Relaxed structures: P4/mmm CoPt(001) on Pm-3m TbMg(100)

2 cells of CoPt(001) on 1 of TbMg(100), with [1-10] along [010]; the film is strained by +0.3% and +0.3% in the plane and −0.3% along its normal. The learned potential PET-MAD placed the film on the substrate, for up to three pairs of terminations. DFT then relaxed up to 6 Å on each side of the interface, with the rest of the substrate held and the rest of the film rigid, and the same atoms of each slab alone.

The interface (8 Co, 4 Mg, 8 Pt and 4 Tb atoms), relaxed in r2SCAN+rVV10:
24
Lattice="3.7885 0 0 0 3.7885 0 0 0 43.2" pbc="T T F"
Mg 1.894 1.894 7.314
Tb 3.786 3.788 9.268
Mg 1.896 1.894 11.184
Tb 0 0 13.065
Mg 1.894 1.894 14.959
Tb 0.002 3.787 16.852
Mg 1.899 1.891 18.69
Tb 0.009 3.784 20.819
Pt 0.013 1.89 22.937
Pt 1.907 3.784 22.937
Co 1.908 1.89 24.731
Co 0.013 3.784 24.763
Pt 0.014 1.889 26.594
Pt 1.908 3.783 26.594
Co 1.908 1.89 28.432
Co 0.014 3.784 28.432
Pt 0.014 1.89 30.282
Pt 1.908 3.784 30.282
Co 1.908 1.89 32.133
Co 0.014 3.784 32.133
Pt 0.014 1.89 33.983
Pt 1.908 3.784 33.983
Co 1.908 1.89 35.833
Co 0.014 3.784 35.833

The slab of Pm-3m TbMg(100) alone (4 Mg and 4 Tb atoms), relaxed in r2SCAN+rVV10:
8
Lattice="3.7885 0 0 0 3.7885 0 0 0 26.88" pbc="T T F"
Mg 1.894 1.894 6.794
Tb 3.786 3.788 8.748
Mg 1.896 1.894 10.664
Tb 0 0 12.544
Mg 1.894 1.894 14.439
Tb 0 0 16.354
Mg 1.895 1.894 18.256
Tb 0.001 0 20.063

The strained slab of P4/mmm CoPt(001) alone (8 Co and 8 Pt atoms), relaxed in r2SCAN+rVV10:
16
Lattice="3.7885 0 0 0 3.7885 0 0 0 26.88" pbc="T T F"
Pt 0.017 1.888 7.05
Pt 1.912 3.783 7.05
Co 1.911 1.888 8.796
Co 0.017 3.783 8.796
Pt 0.017 1.888 10.686
Pt 1.911 3.783 10.686
Co 1.911 1.888 12.515
Co 0.017 3.783 12.515
Pt 0.017 1.888 14.365
Pt 1.911 3.783 14.365
Co 1.911 1.888 16.215
Co 0.017 3.783 16.215
Pt 0.017 1.888 18.066
Pt 1.911 3.783 18.066
Co 1.911 1.888 19.916
Co 0.017 3.783 19.916

The interface (8 Co, 4 Mg, 8 Pt and 4 Tb atoms), relaxed in r2SCAN+rVV10:
24
Lattice="3.7885 0 0 0 3.7885 0 0 0 43.2" pbc="T T F"
Mg 1.894 1.894 7.426
Tb 3.786 3.788 9.38
Mg 1.896 1.894 11.296
Tb 0 0 13.177
Mg 1.894 1.894 15.071
Tb 3.786 0.001 16.922
Mg 1.889 1.897 18.738
Tb 3.78 0.004 20.75
Co 1.878 0.011 22.894
Co 3.769 1.903 22.89
Pt 3.77 0.01 24.733
Pt 1.875 1.905 24.726
Co 1.875 0.01 26.558
Co 3.769 1.905 26.565
Pt 3.77 0.01 28.407
Pt 1.875 1.905 28.407
Co 1.875 0.01 30.257
Co 3.77 1.905 30.257
Pt 3.77 0.01 32.107
Pt 1.875 1.905 32.107
Co 1.875 0.01 33.958
Co 3.77 1.905 33.958
Pt 3.77 0.01 35.808
Pt 1.875 1.905 35.808

The strained slab of P4/mmm CoPt(001) alone (8 Co and 8 Pt atoms), relaxed in r2SCAN+rVV10:
16
Lattice="3.7885 0 0 0 3.7885 0 0 0 26.88" pbc="T T F"
Co 1.876 0.01 7.01
Co 3.77 1.904 7.01
Pt 3.77 0.01 8.818
Pt 1.876 1.905 8.818
Co 1.876 0.01 10.654
Co 3.77 1.904 10.654
Pt 3.77 0.01 12.515
Pt 1.876 1.904 12.515
Co 1.876 0.01 14.365
Co 3.77 1.904 14.365
Pt 3.77 0.01 16.215
Pt 1.876 1.904 16.215
Co 1.876 0.01 18.066
Co 3.77 1.904 18.066
Pt 3.77 0.01 19.916
Pt 1.876 1.904 19.916

The interface (8 Co, 4 Mg, 8 Pt and 4 Tb atoms), relaxed in r2SCAN+rVV10:
24
Lattice="3.7885 0 0 0 3.7885 0 0 0 40.32" pbc="T T F"
Tb 3.786 0.002 6.578
Mg 1.894 1.897 8.417
Tb 3.785 0.003 10.319
Mg 1.894 1.894 12.221
Tb 0 0 14.115
Mg 1.896 1.894 16.033
Tb 0.002 3.788 17.943
Mg 1.896 1.893 19.168
Pt 0.002 1.893 20.865
Pt 1.897 3.788 20.865
Co 1.897 1.893 22.66
Co 0.002 3.788 22.654
Pt 0.002 1.893 24.505
Pt 1.897 3.788 24.505
Co 1.897 1.893 26.332
Co 0.002 3.788 26.332
Pt 0.002 1.893 28.182
Pt 1.897 3.788 28.182
Co 1.897 1.893 30.033
Co 0.002 3.788 30.033
Pt 0.002 1.893 31.883
Pt 1.897 3.788 31.883
Co 1.897 1.893 33.733
Co 0.002 3.788 33.733

The slab of Pm-3m TbMg(100) alone (4 Mg and 4 Tb atoms), relaxed in r2SCAN+rVV10:
8
Lattice="3.7885 0 0 0 3.7885 0 0 0 26.88" pbc="T T F"
Tb 3.786 0.002 6.798
Mg 1.894 1.897 8.637
Tb 3.785 0.003 10.539
Mg 1.894 1.894 12.441
Tb 0 0 14.335
Mg 1.895 1.894 16.211
Tb 0.001 3.788 18.112
Mg 1.896 1.893 20.123
